Relaxed structures: In0.5625Ga0.4375As/In0.1875Al0.6875Ga0.125As0.5625Sb0.4375 on In0.625Al0.375As(001)

Each layer is strained to the substrate's lattice, and an alloy is one quasirandom cell.

Bulk In0.1875Al0.6875Ga0.125As0.5625Sb0.4375, strained in its (001) plane (11 Al, 9 As, 2 Ga, 3 In and 7 Sb atoms), relaxed in r2SCAN+rVV10:
32
Lattice="8.3835 0 0 0 8.3835 0 0 0 11.9218" pbc="T T T"
Al 4.06 8.268 0.728
Al 0.159 0 0.839
Ga 4.147 4.277 0.805
In 0.018 4.174 0.92
Sb 6.255 0.064 2.173
As 6.142 4.147 2.291
As 2.16 8.349 2.289
As 2.223 4.227 2.368
Al 2.226 2.085 3.634
Al 6.111 2.171 3.747
Al 2.142 6.305 3.731
In 6.256 6.251 3.854
Sb 0.018 2.035 5.104
As 4.121 2.1 5.22
As 0.153 6.371 5.173
As 4.045 6.289 5.288
Al 4.076 0.005 6.603
Al 4.07 4.191 6.614
In 0.121 4.284 6.727
Al 0.133 8.288 6.693
Sb 6.255 8.339 8.113
As 2.149 8.356 8.146
As 2.243 4.213 8.235
Sb 6.173 4.232 8.22
Al 2.147 2.089 9.484
Al 2.227 6.287 9.602
Al 6.264 2.062 9.692
Ga 6.141 6.321 9.798
Sb 0.082 2.025 11.104
Sb 0.037 6.341 11.122
Sb 4.129 2.098 11.212
As 4.119 6.273 11.219

A superlattice of the two layers (16 Al, 39 As, 14 Ga, 18 In and 9 Sb atoms), relaxed in r2SCAN:
96
Lattice="8.3835 0 0 0 8.3835 0 0 0 35.4651" pbc="T T T"
In 4.194 0.007 0.748
Ga 4.17 4.21 0.707
In 0.018 4.251 0.748
In 8.377 8.325 0.769
As 6.185 4.202 2.183
As 2.199 4.263 2.189
As 2.1 8.299 2.324
As 6.279 -0.001 2.357
Ga 6.267 2.158 3.645
Ga 6.251 6.234 3.639
In 2.106 2.139 3.724
Ga 2.126 6.232 3.659
As 4.197 6.197 5.04
As 8.372 6.181 4.985
As 4.316 2.189 5.145
As 8.252 2.196 5.116
Ga 4.23 4.227 6.527
Ga 8.34 4.23 6.506
In 8.332 8.341 6.537
In 4.233 8.35 6.551
As 2.091 4.195 7.823
As 6.29 4.298 7.947
As 2.098 0.009 8.04
As 6.274 8.281 8.166
In 2.115 2.172 9.514
In 6.274 2.161 9.519
In 2.113 6.224 9.503
Ga 6.275 6.225 9.502
As 8.272 6.258 10.923
As 4.307 6.159 10.997
As 0.001 2.108 11.052
As 4.197 2.221 11.128
In 4.23 8.339 12.491
In 8.334 8.333 12.534
Ga 4.247 4.235 12.561
In 8.331 4.228 12.562
As 2.191 4.319 13.932
As 2.11 8.256 14.014
As 6.197 4.196 14.12
As 6.258 -0.001 14.153
In 2.13 2.127 15.376
Ga 2.119 6.255 15.444
Ga 6.24 2.097 15.509
Ga 6.261 6.288 15.501
As 8.33 2.035 16.838
As 0.021 6.334 16.812
As 4.168 6.264 16.884
As 4.232 2.12 16.957
Al 0.105 8.381 18.217
Al 4.097 8.361 18.213
Ga 4.185 4.217 18.332
In 8.378 4.183 18.36
Sb 6.274 0.06 19.671
As 2.121 8.373 19.688
As 6.168 4.139 19.81
As 2.203 4.209 19.817
Al 2.2 2.077 21.096
Al 6.133 2.162 21.248
Al 2.136 6.316 21.16
In 6.258 6.254 21.35
Sb 0.026 2.029 22.611
As 0.167 6.371 22.647
As 4.11 2.096 22.683
As 4.026 6.291 22.75
Al 4.071 0.003 24.078
Al 4.063 4.191 24.089
In 0.126 4.288 24.218
Al 0.14 8.278 24.182
Sb 6.253 8.338 25.595
As 2.153 8.353 25.631
As 2.248 4.215 25.728
Sb 6.169 4.234 25.709
Al 2.148 2.083 26.972
Al 2.227 6.292 27.096
Al 6.266 2.057 27.186
Ga 6.14 6.329 27.295
Sb 0.09 2.011 28.602
Sb 0.043 6.353 28.628
Sb 4.122 2.086 28.705
As 4.113 6.283 28.716
Ga 4.137 4.276 30.206
Al 4.053 8.267 30.17
Al 0.175 0.002 30.292
In 0.037 4.17 30.329
Sb 6.252 0.072 31.606
As 6.141 4.142 31.658
As 2.233 4.227 31.8
As 2.174 8.344 31.776
Al 2.257 2.106 33.107
Al 6.098 2.204 33.151
In 6.263 6.223 33.237
Al 2.154 6.276 33.221
Sb 8.38 2.103 34.488
As 0.113 6.285 34.601
As 4.166 2.191 34.686
As 4.11 6.212 34.735
